Relaxed crystal structures

Ti7CdC6H2 (R-3m), relaxed in LDA:
{"group": "R-3m", "cell": {"a": 3.025, "c": 59.915}, "sites": [["Ti", "3a", 0, 0, 0], ["C", "6c", 0, 0, 0.3538], ["Ti", "6c", 0, 0, 0.2927], ["C", "6c", 0, 0, 0.0613], ["Ti", "6c", 0, 0, 0.4144], ["C", "6c", 0, 0, 0.2307], ["Ti", "6c", 0, 0, 0.121], ["H", "6c", 0, 0, 0.4671], ["Cd", "3b", 0, 0, 0.5]]}
